Relaxed point defects in YSc3O6 (P21/m)

Each is one defect in a periodic cell, named by the atoms that it adds and removes. Nearby atoms may have rearranged, and its site needn't be the most stable one. Unless it was free, the lattice is the bulk crystal's, which may come from another functional.

One interstitial Mg atom (MgO108Sc54Y18, charge +2), relaxed in r2SCAN:
181
Lattice="-8.6502 -9.55 -0.001 2.7233 -9.55 -8.358 5.9269 -9.55 8.359" pbc="T T T"
O 1.587 -10.341 -7.97
O -2.165 -15.118 -7.504
Y -5.958 -18.293 -6.715
Y 2.689 -11.939 -6.714
O -4.147 -19.894 -6.429
O -4.149 -16.707 -6.434
O 0.263 -15.116 -6.206
O 0.263 -11.935 -6.201
Sc -2.919 -18.303 -5.585
Sc -2.912 -15.114 -5.604
Sc -2.868 -11.939 -5.597
Sc 0.157 -16.708 -4.938
Sc 0.168 -13.528 -4.93
O 2.283 -13.522 -4.944
Sc 0.176 -10.337 -4.941
O 2.283 -10.337 -4.944
O 2.278 -7.15 -4.947
O -1.918 -16.706 -4.663
O -1.902 -13.531 -4.661
O -1.897 -10.342 -4.651
O -1.933 -19.894 -4.627
O -4.003 -18.304 -3.668
O -4.015 -15.109 -3.703
O 4.652 -15.133 -3.696
O -3.999 -11.941 -3.712
O 4.652 -11.935 -3.666
O 0.462 -21.507 -3.413
O 0.464 -18.298 -3.406
Sc 2.561 -18.304 -3.428
Sc -6.092 -15.119 -3.429
O 0.463 -15.116 -3.402
Sc 2.575 -15.113 -3.427
Sc -6.041 -11.957 -3.401
O 0.457 -11.927 -3.397
Sc 2.572 -11.936 -3.419
O 0.455 -8.744 -3.403
Sc 2.569 -8.745 -3.42
O 0.448 -5.541 -3.428
Sc -2.996 -23.103 -2.794
Sc -3.002 -16.68 -2.798
Sc 5.666 -16.711 -2.757
Sc -2.996 -13.526 -2.775
Sc -3.033 -10.342 -2.779
Sc -3.026 -19.892 -2.737
O 2.473 -19.9 -2.155
O 2.481 -16.704 -2.158
O -6.188 -13.535 -2.146
O 2.483 -13.521 -2.136
O -6.181 -10.345 -2.149
O 2.52 -10.338 -2.146
O 2.465 -7.155 -2.139
O -1.726 -21.504 -1.958
O -1.731 -18.285 -1.957
O -1.763 -24.675 -1.923
O -1.774 -15.116 -1.922
O -1.793 -11.931 -1.928
O -1.792 -8.754 -1.931
O -1.772 -5.567 -1.928
Y 0.091 -23.095 -1.657
Y 0.089 -16.698 -1.654
Y -0.054 -10.341 -1.685
Y 0.112 -19.897 -1.645
Y 0.039 -13.527 -1.632
Y 0.034 -7.155 -1.634
Y 0.046 -3.984 -1.631
O 4.919 -19.898 -0.87
O -3.734 -16.726 -0.858
O 4.911 -16.719 -0.86
O -3.769 -13.524 -0.87
O 4.93 -13.516 -0.852
O -3.778 -10.341 -0.871
O -3.762 -7.157 -0.869
O -3.59 -19.896 -0.683
O 1.151 -24.675 -0.368
O 1.194 -21.506 -0.378
O 1.193 -18.286 -0.375
O 1.153 -15.106 -0.372
O -7.507 -11.941 -0.356
O 1.092 -11.908 -0.382
O 1.093 -8.777 -0.383
O 1.138 -5.577 -0.368
Sc 2.835 -23.074 -0.089
Sc -2.576 -21.592 -0.065
Sc 2.851 -19.896 -0.085
Sc -2.587 -18.194 -0.067
Sc 2.831 -16.715 -0.086
Sc -5.845 -13.533 -0.074
Sc 2.835 -13.514 -0.073
Sc -5.828 -10.343 -0.068
Sc 2.574 -10.346 -0.101
Sc -5.832 -7.154 -0.075
Sc 2.825 -7.18 -0.075
Sc 5.848 -21.498 0.087
Sc 5.848 -18.307 0.088
Sc -2.829 -15.088 0.063
Sc 5.836 -15.147 0.075
Sc -2.851 -11.926 0.067
Sc -2.848 -8.751 0.069
Sc -2.817 -5.575 0.08
O -1.004 -19.898 0.341
O -1.198 -10.347 0.349
O -1.092 -23.06 0.361
O -1.097 -16.733 0.358
O 7.511 -16.705 0.369
O -1.165 -13.545 0.356
O -1.163 -7.156 0.354
O -1.141 -3.971 0.364
O -4.905 -15.136 0.842
O 3.761 -15.105 0.845
O 3.783 -21.486 0.852
O 3.782 -18.303 0.852
O -4.904 -11.938 0.861
O 3.664 -11.853 0.901
O 3.665 -8.837 0.901
O -4.901 -8.75 0.862
Mg 4.771 -10.347 1.538
Y -0.021 -24.666 1.628
Y 0.048 -21.474 1.642
Y 0.043 -18.318 1.638
Y -0.03 -15.125 1.615
Y -0.123 -11.934 1.613
Y -0.123 -8.758 1.615
Y -0.047 -5.568 1.623
O 1.796 -23.071 1.92
O 1.815 -19.894 1.915
O 1.798 -16.715 1.917
O 1.747 -13.545 1.903
O 1.646 -10.346 1.929
O 1.744 -7.151 1.905
O 1.778 -3.982 1.925
O -2.521 -21.352 2.101
O -2.521 -18.442 2.099
O -2.475 -15.153 2.132
O 6.19 -15.091 2.139
O -2.491 -11.944 2.146
O -2.488 -8.756 2.15
O 6.191 -18.288 2.156
Sc 3.056 -18.304 2.762
Sc 3.016 -15.135 2.76
Sc 2.836 -11.997 2.813
Sc -5.644 -11.928 2.772
Sc 2.834 -8.699 2.812
Sc 3.006 -5.56 2.754
O -0.466 -23.044 3.387
O -0.395 -19.897 3.425
Sc -2.582 -16.75 3.378
O -0.467 -16.749 3.377
Sc 6.095 -16.691 3.424
Sc -2.569 -13.55 3.41
O -0.458 -13.536 3.387
Sc 6.071 -13.492 3.383
Sc -2.586 -10.351 3.43
O -0.488 -10.351 3.414
O -0.452 -7.168 3.401
O 4.038 -10.347 3.476
Sc -2.425 -19.896 3.645
O -4.658 -16.733 3.669
O 4.026 -16.702 3.691
O -4.642 -13.536 3.687
O 3.994 -13.509 3.671
O 1.928 -18.294 4.646
O 1.921 -15.119 4.651
O 1.919 -11.925 4.696
O 1.923 -8.772 4.699
O -2.274 -15.15 4.923
Sc -0.157 -15.127 4.909
Sc -0.165 -11.939 4.927
O -2.256 -21.488 4.963
O -2.257 -18.302 4.962
Sc -0.115 -18.286 4.956
Sc 2.926 -16.706 5.59
Sc 2.932 -13.544 5.602
Sc 2.956 -10.351 5.622
O -0.254 -16.704 6.204
O -0.252 -13.548 6.188
O 4.172 -11.927 6.427
O 4.174 -8.765 6.43
Y -2.67 -16.709 6.728
Y 5.983 -10.346 6.811
O 2.184 -13.527 7.496
O -1.579 -18.298 8.002
